Relaxed structures from a DFT study of F on O's site in amorphous In-Ga-Zn oxide (In:Ga:Zn = 2:2:1)

They can include metastable forms and reference structures, such as a clean host or a free molecule. Learned potentials proposed many of the starting structures, and made any amorphous part.

A periodic cell (FGa28In28O97Zn14, charge +1), relaxed in r2SCAN:
168
Lattice="12.8972 0 0 0 12.8972 0 0 0 12.8972" pbc="T T T"
O 10.278 4.953 0.149
O 9.506 2.306 0.191
O 9.191 7.846 0.293
Zn 0.952 12.496 0.324
Ga 8.066 3.526 0.369
O 7.098 10.162 0.53
O 2.034 1.069 0.748
Ga 10.629 6.712 0.723
In 5.375 1.353 0.808
Ga 11.298 3.491 0.761
O 11.707 10.626 0.914
O 4.76 12.118 0.891
O 12.215 7.598 1.112
O 0.028 4.639 1.171
Ga 10.033 11.357 1.19
Ga 4.371 4.54 1.407
O 1.926 8.739 1.425
Ga 8.196 8.908 1.359
In 3.183 10.828 1.507
O 7.113 0.628 1.644
O 6.025 5.435 1.69
Zn 6.635 11.705 1.661
O 4.236 2.784 1.845
O 2.874 5.545 1.836
Zn 0.088 9.494 1.798
O 4.527 9.289 2.032
O 1.26 11.301 2.045
O 8.202 3.665 2.21
O 10.017 12.891 2.235
In 8.762 1.659 2.338
O 9.307 10.058 2.289
Zn 2.584 1.806 2.444
O 10.94 3.058 2.538
Ga 1.293 4.778 2.485
O 10.491 6.253 2.639
O 7.026 8.176 2.584
In 3.055 7.55 2.718
Ga 12.12 7.055 2.909
O 1.401 3.134 3.206
Zn 9.658 4.601 3.19
Ga 6.424 6.456 3.161
O 12.755 0.572 3.255
Ga 5.878 9.494 3.332
O 0.761 6.221 3.545
O 12.194 8.866 3.499
O 6.538 11.199 3.53
O 2.938 0.172 3.65
Ga 1.246 12.347 3.597
O 4.681 6.742 3.715
Ga 11.089 12.894 3.732
Zn 10.357 9.677 3.877
In 12.447 2.606 4.094
O 7.44 1.49 4.298
O 2.415 8.608 4.357
O 7.641 6.332 4.476
O 10.638 11.427 4.677
O 10.709 1.442 4.816
O 5.794 4.303 4.795
Zn 7.39 12.377 4.864
Ga 5.969 2.47 5.022
O 9.934 8.282 5.097
O 5.951 8.883 5.058
In 0.533 9.284 5.112
O 0.928 11.322 5.061
O 9.148 4.105 5.152
O 11.981 4.466 5.256
O 2.561 4.588 5.388
In 4.238 5.684 5.449
In 7.932 8.223 5.436
In 3.9 12.701 5.526
O 4.314 1.903 5.62
In 0.78 5.575 5.692
O 4.152 10.613 5.684
In 8.97 2.052 5.766
O 0.66 2.204 5.856
Ga 3.369 8.985 5.895
Zn 2.48 2.711 6.017
In 7.367 4.987 6.087
O 0.062 7.494 6.087
O 7.91 10.25 6.268
Ga 5.969 10.419 6.258
O 5.96 12.367 6.283
Ga 10.544 4.509 6.36
O 8.666 0.117 6.483
O 3.987 7.419 6.638
O 6.846 2.597 6.728
In 10.498 11.878 6.702
In 11.067 7.958 6.803
O 11.927 10.075 6.829
O 1.825 9.369 6.953
O 7.356 7.031 7.133
In 0.892 11.537 7.147
O 2.555 12.789 7.128
Zn 12.32 1.975 7.267
F 5.282 5.094 7.306
O 10.386 6.028 7.33
O 10.296 2.898 7.371
O 12.171 0.039 7.63
O 1.347 5.919 7.732
Zn 5.546 7.625 7.767
Ga 1.311 7.799 7.925
O 5.867 9.585 7.944
In 7.123 0.385 7.95
In 5.119 3.073 7.973
O 8.183 4.715 8.018
O 3.003 2.878 8.077
Ga 8.799 6.54 8.302
O 9.577 8.354 8.276
In 8.216 10.009 8.38
O 9.937 11.217 8.572
O 5.284 1.108 8.816
Ga 9.034 3.28 8.781
O 12.529 8.047 8.798
In 3.21 0.692 8.905
O 0.021 2.694 8.983
In 1.602 4.261 9.015
In 11.553 9.963 8.969
O 0.495 11.118 9.229
O 7.104 11.624 9.244
O 8.004 1.875 9.307
O 2.395 8.398 9.414
Zn 5.295 10.733 9.362
O 5.396 7.435 9.701
O 3.644 11.624 9.82
In 12.69 0.293 9.861
O 3.209 5.609 9.876
O 5.403 3.612 9.981
O 8.365 6.58 10.133
O 10.018 4.033 10.183
O 1.752 0.796 10.313
O 10.932 1.37 10.266
O 12.858 4.917 10.301
Ga 3.628 7.348 10.301
Ga 11.721 3.189 10.361
In 2.064 10.309 10.398
O 7.953 9.278 10.503
In 12.617 7.035 10.591
Ga 6.95 7.708 10.603
In 6.289 1.852 10.724
Ga 4.064 4.383 10.923
O 10.969 9.68 10.905
Ga 9.479 5.432 11.307
Zn 9.588 8.45 11.318
O 2.487 3.488 11.352
O 10.747 6.841 11.403
O 5.449 10.61 11.407
In 7.536 11.168 11.491
O 7.439 0.345 11.563
In 9.472 0.817 11.595
O 4.47 0.954 11.701
O 0.651 9.252 11.661
Ga 4.233 11.991 11.807
O 12.647 12.197 11.768
Zn 2.482 1.621 11.901
O 1.276 6.58 11.906
O 3.576 8.294 11.933
Ga 12.109 10.474 12.037
O 12.277 2.966 12.143
In 0.889 4.533 12.212
O 7.848 5.021 12.2
O 2.62 11.194 12.345
O 6.421 7.582 12.363
O 9.471 11.726 12.384
O 4.648 5.102 12.5
Ga 1.838 8.137 12.612
O 6.476 2.801 12.655
Ga 6.331 5.834 12.795
Zn 5.28 9.137 12.8

A periodic cell (FGa28In28O97Zn14, charge +1), relaxed in HSE06:
168
Lattice="12.8972 0 0 0 12.8972 0 0 0 12.8972" pbc="T T T"
O 10.295 4.959 0.143
O 9.513 2.282 0.197
O 9.191 7.858 0.295
Zn 0.932 12.496 0.349
Ga 8.091 3.507 0.359
O 7.105 10.169 0.522
O 2.027 1.066 0.735
Ga 10.606 6.712 0.74
In 5.359 1.37 0.797
Ga 11.347 3.525 0.765
O 11.722 10.646 0.907
O 4.74 12.128 0.894
O 0.077 4.65 1.139
O 12.186 7.6 1.125
Ga 10.045 11.359 1.196
Ga 4.372 4.554 1.422
O 1.925 8.72 1.42
Ga 8.199 8.923 1.36
In 3.177 10.838 1.496
O 7.072 0.626 1.636
O 6.033 5.438 1.704
Zn 6.593 11.702 1.66
O 4.232 2.792 1.828
Zn 0.078 9.478 1.794
O 2.886 5.563 1.869
O 1.266 11.291 2.047
O 4.511 9.314 2.054
O 8.232 3.629 2.2
In 8.712 1.625 2.322
O 9.325 10.056 2.284
O 9.995 12.89 2.252
Zn 2.579 1.799 2.435
O 11.014 3.1 2.535
Ga 1.298 4.789 2.485
O 10.475 6.251 2.644
O 7.011 8.19 2.565
In 3.085 7.579 2.71
Ga 12.099 7.058 2.916
O 1.405 3.141 3.197
Zn 9.689 4.563 3.184
Ga 6.423 6.482 3.161
O 12.746 0.553 3.267
Ga 5.879 9.505 3.338
O 12.19 8.866 3.508
O 6.549 11.199 3.528
O 2.918 0.147 3.648
O 0.704 6.188 3.559
Ga 1.232 12.326 3.605
Ga 11.072 0.017 3.744
O 4.681 6.742 3.717
Zn 10.36 9.699 3.896
In 12.47 2.602 4.098
O 7.435 1.495 4.309
O 2.4 8.564 4.368
O 7.623 6.351 4.484
O 10.63 11.454 4.702
O 10.698 1.475 4.797
O 5.79 4.298 4.828
Zn 7.375 12.386 4.876
Ga 5.956 2.462 5.042
O 9.912 8.308 5.112
O 5.966 8.891 5.053
In 0.534 9.259 5.118
O 0.923 11.291 5.063
O 9.145 4.106 5.159
O 12.007 4.421 5.329
O 2.549 4.615 5.402
In 4.236 5.685 5.446
In 7.924 8.225 5.46
In 3.887 12.683 5.513
O 4.295 1.87 5.558
In 0.768 5.593 5.696
O 4.15 10.598 5.659
O 0.688 2.149 5.83
In 8.969 2.054 5.763
Ga 3.364 8.976 5.889
Zn 2.494 2.724 5.99
In 7.369 4.996 6.073
O 0.023 7.491 6.087
O 7.896 10.243 6.292
Ga 5.96 10.414 6.266
O 5.946 12.357 6.285
Ga 10.536 4.502 6.376
O 8.666 0.13 6.495
O 4.004 7.418 6.619
O 6.812 2.571 6.744
In 10.495 11.884 6.719
In 11.045 7.965 6.802
O 11.926 10.072 6.842
O 1.821 9.348 6.947
O 7.348 7.026 7.132
In 0.882 11.531 7.138
O 2.566 12.747 7.13
Zn 12.357 1.967 7.255
F 5.261 5.086 7.313
O 10.37 6.034 7.321
O 10.271 2.894 7.371
O 12.175 0.032 7.633
O 1.356 5.939 7.729
Zn 5.543 7.63 7.771
In 7.109 0.393 7.944
Ga 1.315 7.808 7.948
O 5.843 9.589 7.944
In 5.129 3.085 8.011
O 8.175 4.713 7.995
O 3.018 2.89 8.068
Ga 8.789 6.538 8.295
O 9.561 8.351 8.27
In 8.221 10.016 8.384
O 9.948 11.199 8.568
O 5.273 1.109 8.822
Ga 9.019 3.284 8.773
O 12.537 8.052 8.816
In 3.212 0.682 8.884
O 0.021 2.725 8.958
In 1.612 4.273 8.988
In 11.569 9.964 8.969
O 0.503 11.119 9.22
O 7.111 11.626 9.227
O 7.973 1.894 9.285
O 2.41 8.415 9.421
Zn 5.302 10.746 9.365
O 5.397 7.441 9.706
O 3.642 11.629 9.831
In 12.7 0.284 9.859
O 3.204 5.607 9.904
O 5.398 3.599 10.007
O 8.352 6.561 10.123
O 10.018 4.028 10.173
O 1.751 0.819 10.275
O 10.955 1.359 10.28
Ga 11.726 3.186 10.346
O 12.878 4.918 10.28
Ga 3.632 7.351 10.302
In 2.066 10.322 10.396
O 7.952 9.278 10.504
In 12.592 7.005 10.573
Ga 6.956 7.7 10.6
In 6.302 1.84 10.726
Ga 4.066 4.382 10.942
O 10.984 9.69 10.9
Ga 9.481 5.427 11.301
Zn 9.6 8.464 11.32
O 2.5 3.491 11.38
O 10.732 6.84 11.382
O 5.463 10.627 11.41
O 7.484 0.338 11.52
In 7.545 11.171 11.487
In 9.505 0.806 11.612
O 4.485 0.95 11.707
O 0.673 9.289 11.671
Ga 4.236 11.992 11.808
O 12.659 12.201 11.759
Zn 2.479 1.615 11.886
O 1.238 6.602 11.896
O 3.581 8.273 11.942
Ga 12.121 10.482 12.033
O 12.281 2.995 12.127
In 0.904 4.547 12.181
O 7.865 5.017 12.22
O 2.637 11.185 12.341
O 6.423 7.565 12.353
O 9.475 11.729 12.397
O 4.667 5.09 12.515
O 6.505 2.778 12.646
Ga 1.836 8.145 12.6
Ga 6.345 5.825 12.81
Zn 5.292 9.132 12.775

A periodic cell (Ga28In28O98Zn14), relaxed in r2SCAN:
168
Lattice="12.8972 0 0 0 12.8972 0 0 0 12.8972" pbc="T T T"
O 10.292 4.943 0.149
O 9.521 2.292 0.181
O 9.201 7.834 0.287
Zn 0.974 12.48 0.3
Ga 8.089 3.516 0.36
O 7.103 10.138 0.512
O 2.05 1.056 0.724
Ga 10.641 6.704 0.719
In 5.382 1.336 0.771
Ga 11.315 3.484 0.765
O 11.706 10.617 0.895
O 4.764 12.098 0.863
O 12.221 7.596 1.112
O 0.043 4.646 1.172
Ga 10.028 11.344 1.173
Ga 4.393 4.526 1.425
O 1.939 8.724 1.419
Ga 8.187 8.878 1.358
In 3.192 10.81 1.496
O 7.117 0.593 1.588
O 6.04 5.425 1.692
Zn 6.625 11.674 1.655
O 4.241 2.76 1.809
O 2.888 5.526 1.838
Zn 0.092 9.483 1.78
O 4.54 9.273 2.019
O 1.26 11.287 2.017
O 8.224 3.645 2.2
O 10.018 12.881 2.218
In 8.728 1.627 2.341
O 9.306 10.041 2.272
Zn 2.601 1.785 2.428
O 10.966 3.062 2.539
Ga 1.31 4.765 2.49
O 10.503 6.242 2.637
O 7.028 8.13 2.587
In 3.052 7.528 2.738
Ga 12.13 7.05 2.907
O 12.753 0.566 3.242
O 1.402 3.106 3.178
Zn 9.673 4.58 3.2
Ga 6.409 6.388 3.208
Ga 5.886 9.457 3.329
O 0.781 6.228 3.533
O 12.196 8.867 3.489
O 6.552 11.165 3.518
O 2.946 0.131 3.605
Ga 1.244 12.337 3.569
Ga 11.084 0 3.723
O 4.668 6.722 3.748
Zn 10.357 9.68 3.866
In 12.454 2.604 4.097
O 7.471 1.429 4.259
O 2.422 8.675 4.322
O 7.626 6.33 4.526
O 5.838 4.253 4.591
O 10.617 11.434 4.668
O 10.712 1.442 4.812
Zn 7.427 12.315 4.886
Ga 5.987 2.462 4.957
O 0.906 11.343 5.048
O 9.143 4.114 5.149
O 9.94 8.284 5.086
O 5.942 8.868 5.061
In 0.539 9.302 5.099
O 11.977 4.477 5.242
O 2.549 4.58 5.332
In 7.935 8.222 5.436
O 4.317 1.886 5.521
In 4.269 5.626 5.495
In 3.919 12.701 5.498
In 0.788 5.568 5.69
O 4.153 10.619 5.689
In 8.957 2.058 5.752
O 0.672 2.223 5.857
Ga 3.369 8.992 5.884
Zn 2.511 2.713 5.992
In 7.297 4.966 6.115
O 0.094 7.5 6.066
O 7.911 10.264 6.241
Ga 10.532 4.52 6.35
Ga 5.957 10.391 6.277
O 5.966 12.348 6.28
O 8.68 0.12 6.487
O 3.908 7.432 6.647
O 6.888 2.576 6.666
In 10.504 11.887 6.701
In 11.095 7.964 6.774
O 11.927 10.082 6.811
O 1.818 9.4 6.942
In 0.906 11.544 7.139
O 2.569 12.804 7.105
O 5.417 5.164 7.184
O 7.451 7.117 7.184
Zn 12.313 1.991 7.256
O 10.455 6.039 7.337
O 10.332 2.895 7.357
O 12.183 0.047 7.616
O 1.351 5.917 7.728
Zn 5.539 7.426 7.735
In 7.104 0.417 7.922
Ga 1.355 7.804 7.905
O 5.879 9.511 7.936
In 5.153 3.267 7.975
O 8.267 4.723 8.004
O 3.02 2.903 8.06
Ga 8.863 6.551 8.299
O 9.669 8.387 8.306
In 8.211 9.993 8.356
O 9.93 11.221 8.567
O 5.3 1.228 8.765
Ga 9.075 3.278 8.773
O 12.576 8.053 8.789
In 3.248 0.743 8.862
O 0.036 2.679 8.987
In 1.613 4.255 9.003
In 11.529 9.937 8.951
O 0.485 11.113 9.214
O 7.086 11.625 9.203
O 8.03 1.886 9.297
Zn 5.293 10.692 9.322
O 2.428 8.413 9.401
O 5.412 7.396 9.696
In 12.71 0.291 9.838
O 3.666 11.637 9.787
O 3.201 5.612 9.889
O 5.427 3.658 10.023
O 8.41 6.589 10.133
O 10.044 4.024 10.192
O 1.781 0.785 10.278
O 10.949 1.361 10.266
O 12.877 4.908 10.299
Ga 3.649 7.352 10.29
Ga 11.742 3.177 10.368
In 2.07 10.324 10.367
O 7.961 9.273 10.483
In 12.635 7.028 10.568
Ga 6.964 7.695 10.58
In 6.301 1.872 10.694
Ga 4.065 4.399 10.946
O 10.98 9.669 10.901
Ga 9.498 5.427 11.307
Zn 9.597 8.436 11.307
O 2.498 3.483 11.361
O 10.776 6.831 11.41
O 5.453 10.589 11.381
O 7.437 0.339 11.521
In 7.532 11.162 11.461
In 9.468 0.813 11.577
O 4.485 0.944 11.67
O 0.674 9.258 11.651
O 12.663 12.192 11.749
Ga 4.244 11.978 11.77
Zn 2.495 1.607 11.876
O 1.279 6.584 11.905
O 3.597 8.281 11.931
Ga 12.124 10.469 12.022
O 12.299 2.961 12.149
In 0.905 4.537 12.214
O 7.864 5.017 12.199
O 6.443 7.572 12.345
O 2.632 11.186 12.32
O 9.462 11.722 12.37
O 4.655 5.108 12.52
O 6.499 2.79 12.643
Ga 1.858 8.14 12.601
Ga 6.345 5.83 12.8
Zn 5.296 9.124 12.793

A periodic cell (FGa28In28O97Zn14, charge -1), relaxed in r2SCAN:
168
Lattice="12.8972 0 0 0 12.8972 0 0 0 12.8972" pbc="T T T"
Zn 5.236 9.162 0.027
O 9.589 2.386 0.137
O 10.443 5.055 0.112
O 9.306 7.84 0.343
Zn 1.004 12.423 0.331
Ga 8.156 3.576 0.485
O 7.176 10.194 0.539
Ga 11.377 3.512 0.656
O 11.699 10.45 0.837
O 2.119 0.947 0.851
In 5.649 1.379 0.899
O 4.992 12.239 0.927
Ga 10.677 6.696 0.977
O 0.114 4.545 1.085
Ga 10.073 11.249 1.1
Ga 4.422 4.488 1.361
O 12.261 7.512 1.351
O 1.929 8.63 1.45
Ga 8.185 8.859 1.351
O 7.437 0.673 1.706
O 2.902 5.436 1.742
In 3.317 11.19 1.713
Zn 6.898 11.754 1.693
O 6.04 5.421 1.764
Zn 0.125 9.39 1.779
O 4.365 2.735 1.878
O 4.555 9.518 1.988
O 1.245 11.24 2.011
O 10.233 12.811 2.032
O 8.389 3.68 2.302
O 9.27 10.063 2.28
In 9.138 1.718 2.376
O 11.071 2.981 2.378
Ga 1.325 4.711 2.399
Zn 2.691 1.81 2.455
O 6.953 8.182 2.564
O 10.507 6.282 2.825
In 2.815 7.39 2.809
Ga 6.253 6.493 3.244
O 12.753 0.524 3.297
O 1.522 3.128 3.273
Ga 12.126 7.099 3.281
Ga 5.876 9.575 3.292
Zn 9.864 4.568 3.42
O 0.933 6.201 3.451
O 12.174 9.031 3.51
O 6.526 11.286 3.542
O 3.027 12.766 3.494
Ga 1.216 12.26 3.568
Ga 11.068 12.817 3.661
O 4.514 6.733 3.782
Zn 10.323 9.705 3.868
In 12.465 2.574 3.978
O 10.313 1.472 4.35
O 2.362 8.705 4.343
O 7.246 1.543 4.386
O 7.516 6.352 4.505
O 11.774 4.456 4.745
O 10.598 11.451 4.713
O 5.616 4.322 4.931
Zn 7.296 12.502 4.862
O 5.921 8.97 5.023
Ga 5.806 2.493 5.082
O 9.838 8.331 5.07
O 0.985 11.316 5.093
In 0.473 9.26 5.186
O 9.138 4.139 5.283
O 4.127 1.793 5.414
O 12.547 7.251 5.436
In 7.863 8.219 5.447
In 3.809 5.559 5.503
In 3.921 12.598 5.482
O 0.553 1.911 5.731
In 8.872 2.113 5.737
In 0.797 5.454 5.656
Ga 3.364 8.945 5.856
O 4.122 10.594 5.896
In 7.304 5.002 6.102
Zn 2.336 2.164 6.235
O 7.914 10.239 6.32
Ga 5.985 10.405 6.331
O 5.935 12.347 6.339
Ga 10.855 4.438 6.407
O 8.632 0.175 6.502
O 4.017 7.446 6.637
In 11.012 7.868 6.721
In 10.413 11.879 6.728
O 6.667 2.571 6.808
O 11.909 9.991 6.772
O 1.78 9.328 6.922
O 2.529 0.087 7.093
O 12.691 4.25 7.135
In 0.848 11.671 7.117
O 7.356 7.03 7.161
Zn 12.305 2.085 7.291
O 10.324 5.972 7.288
O 10.255 2.811 7.358
F 5.178 5.18 7.386
O 12.098 0.054 7.577
O 1.625 6.174 7.601
Zn 5.531 7.552 7.797
In 7.079 0.423 7.977
O 2.925 2.932 8.022
O 5.934 9.527 8.003
In 5.065 3.194 8.067
O 8.082 4.678 8.061
Ga 1.591 7.915 8.101
Ga 8.789 6.485 8.313
O 9.617 8.303 8.286
In 8.236 9.951 8.41
In 1.326 4.329 8.644
O 9.965 11.151 8.585
O 12.674 8.033 8.704
Ga 9.018 3.274 8.76
O 5.256 1.18 8.856
In 11.615 9.908 8.897
In 3.244 0.675 8.983
O 0.051 2.419 9.132
O 0.54 11.166 9.184
O 7.13 11.624 9.26
O 7.989 1.876 9.352
Zn 5.329 10.678 9.394
O 2.611 8.569 9.505
O 5.432 7.402 9.753
O 3.725 11.641 9.801
In 12.723 0.329 9.894
O 3.106 5.643 9.992
O 5.367 3.651 10.056
O 8.286 6.49 10.132
O 10.013 4.003 10.183
O 12.876 4.855 10.191
O 10.881 1.289 10.312
Ga 11.678 3.093 10.35
O 1.841 0.705 10.438
Ga 3.693 7.344 10.396
In 12.577 6.957 10.456
O 8.01 9.248 10.531
In 2.121 10.474 10.482
Ga 6.979 7.691 10.657
In 6.307 1.903 10.765
O 11.1 9.601 10.844
Ga 4.022 4.428 10.987
O 10.695 6.853 11.128
Ga 9.506 5.448 11.313
Zn 9.66 8.468 11.355
O 5.475 10.584 11.441
In 7.556 11.15 11.481
O 7.394 0.338 11.641
In 9.428 0.81 11.652
O 4.559 0.991 11.747
O 2.654 3.468 11.746
O 0.802 9.354 11.69
O 12.713 12.171 11.771
O 1.143 6.631 11.881
Ga 4.388 12.04 11.902
Zn 2.592 1.575 12.016
Ga 12.182 10.441 11.995
O 12.344 2.945 12.067
In 0.946 4.544 12.1
O 3.637 8.185 12.052
O 9.505 11.668 12.297
O 7.953 5.1 12.356
O 6.496 7.647 12.444
O 2.782 11.272 12.445
O 4.768 5.139 12.507
Ga 1.868 8.118 12.628
O 6.596 2.853 12.695
Ga 6.403 5.895 12.894

A periodic cell (FGa28In28O97Zn14, charge -1), relaxed in HSE06:
168
Lattice="12.8972 0 0 0 12.8972 0 0 0 12.8972" pbc="T T T"
Ga 6.423 5.903 0.03
Zn 5.23 9.176 0.036
O 9.614 2.376 0.1
O 10.456 5.051 0.098
O 9.304 7.84 0.334
Zn 1.031 12.407 0.333
Ga 8.199 3.578 0.472
O 7.206 10.216 0.531
Ga 11.427 3.526 0.631
O 11.73 10.438 0.816
O 2.156 0.927 0.853
In 5.707 1.411 0.928
O 5.03 12.295 0.942
O 0.151 4.548 1.043
Ga 10.654 6.687 0.982
Ga 10.106 11.225 1.086
Ga 8.19 8.868 1.341
Ga 4.442 4.495 1.397
O 12.23 7.504 1.361
O 1.91 8.558 1.46
O 7.491 0.695 1.716
In 3.349 11.275 1.727
Zn 6.933 11.777 1.691
O 2.912 5.414 1.785
O 6.057 5.431 1.794
Zn 0.129 9.368 1.784
O 4.398 2.736 1.889
O 4.563 9.599 1.978
O 1.275 11.227 2.011
O 10.28 12.775 2.022
In 9.239 1.712 2.292
O 11.15 2.907 2.316
O 8.463 3.657 2.28
O 9.298 10.047 2.264
Zn 2.712 1.813 2.449
Ga 1.319 4.692 2.39
O 6.935 8.204 2.538
O 10.489 6.278 2.824
In 2.767 7.351 2.84
Ga 6.235 6.542 3.247
O 1.512 3.11 3.256
Ga 12.106 7.093 3.273
Ga 5.879 9.605 3.28
O 12.752 0.491 3.358
Zn 9.87 4.562 3.447
O 0.892 6.165 3.451
O 12.176 9.019 3.523
O 6.553 11.298 3.53
O 3.022 12.737 3.507
Ga 1.213 12.22 3.576
Ga 11.057 12.804 3.674
O 4.495 6.745 3.78
Zn 10.323 9.704 3.878
In 12.473 2.559 3.971
O 10.266 1.462 4.304
O 7.166 1.567 4.423
O 2.325 8.654 4.373
O 7.476 6.372 4.519
O 11.676 4.394 4.707
O 10.586 11.451 4.737
Zn 7.245 12.54 4.853
O 5.566 4.333 4.993
O 5.943 8.99 5.002
Ga 5.746 2.503 5.134
O 9.811 8.331 5.071
O 0.989 11.282 5.105
In 0.456 9.234 5.211
O 9.069 4.136 5.295
O 4.076 1.771 5.388
O 12.521 7.231 5.442
In 3.8 5.589 5.518
In 7.849 8.22 5.469
In 3.902 12.586 5.496
O 0.528 1.927 5.74
In 8.84 2.114 5.686
In 0.818 5.49 5.665
Ga 3.342 8.946 5.862
O 4.121 10.583 5.854
In 7.273 5.013 6.104
Zn 2.316 2.164 6.237
O 7.907 10.232 6.34
Ga 5.981 10.402 6.328
O 5.911 12.339 6.346
Ga 10.83 4.437 6.388
O 8.613 0.204 6.506
O 4.03 7.459 6.627
In 10.978 7.863 6.71
In 10.368 11.883 6.732
O 6.593 2.564 6.85
O 11.901 9.947 6.774
O 1.776 9.312 6.934
O 2.516 0.071 7.1
O 12.68 4.287 7.077
In 0.826 11.68 7.108
O 7.335 7.022 7.159
Zn 12.247 2.052 7.271
O 10.236 2.812 7.33
O 10.303 5.968 7.274
F 5.124 5.182 7.434
O 12.069 0.025 7.551
O 1.626 6.175 7.634
Zn 5.524 7.57 7.813
In 7.054 0.44 7.971
O 2.905 2.949 8.011
O 8.067 4.678 8.049
O 5.921 9.543 7.998
In 5.034 3.207 8.113
Ga 1.595 7.917 8.13
Ga 8.769 6.479 8.306
O 9.585 8.287 8.267
In 8.232 9.95 8.412
In 1.284 4.301 8.59
O 9.972 11.119 8.569
Ga 9.001 3.275 8.736
O 12.686 8.042 8.729
O 5.236 1.178 8.872
In 11.64 9.915 8.887
In 3.247 0.647 8.979
O 0.015 2.418 9.091
O 0.552 11.187 9.177
O 7.142 11.631 9.245
O 7.972 1.885 9.332
Zn 5.344 10.697 9.402
O 2.625 8.58 9.518
O 5.444 7.447 9.768
O 3.719 11.634 9.79
In 12.747 0.339 9.907
O 5.358 3.635 10.088
O 3.135 5.668 10.058
O 8.274 6.479 10.127
O 10.009 3.994 10.162
O 12.895 4.845 10.158
O 10.901 1.269 10.318
Ga 11.666 3.081 10.334
O 1.85 0.758 10.421
In 12.558 6.917 10.426
Ga 3.713 7.364 10.412
O 8.021 9.251 10.533
In 2.142 10.481 10.485
Ga 6.993 7.694 10.671
In 6.321 1.897 10.77
O 11.134 9.603 10.831
Ga 4.039 4.441 11.028
O 10.685 6.84 11.094
Ga 9.503 5.442 11.297
Zn 9.688 8.476 11.347
O 5.493 10.614 11.45
In 7.573 11.15 11.476
O 7.43 0.331 11.612
In 9.451 0.79 11.647
O 0.851 9.399 11.714
O 4.589 1.002 11.754
O 2.674 3.485 11.791
O 12.741 12.174 11.763
O 1.101 6.648 11.868
Ga 4.424 12.065 11.933
Zn 2.626 1.585 12.021
O 12.365 2.967 12.03
Ga 12.212 10.445 11.98
In 0.967 4.558 12.06
O 3.637 8.189 12.068
O 9.521 11.663 12.295
O 7.968 5.112 12.372
O 4.802 5.125 12.547
O 6.494 7.647 12.45
O 2.823 11.298 12.454
Ga 1.869 8.111 12.624
O 6.646 2.839 12.688
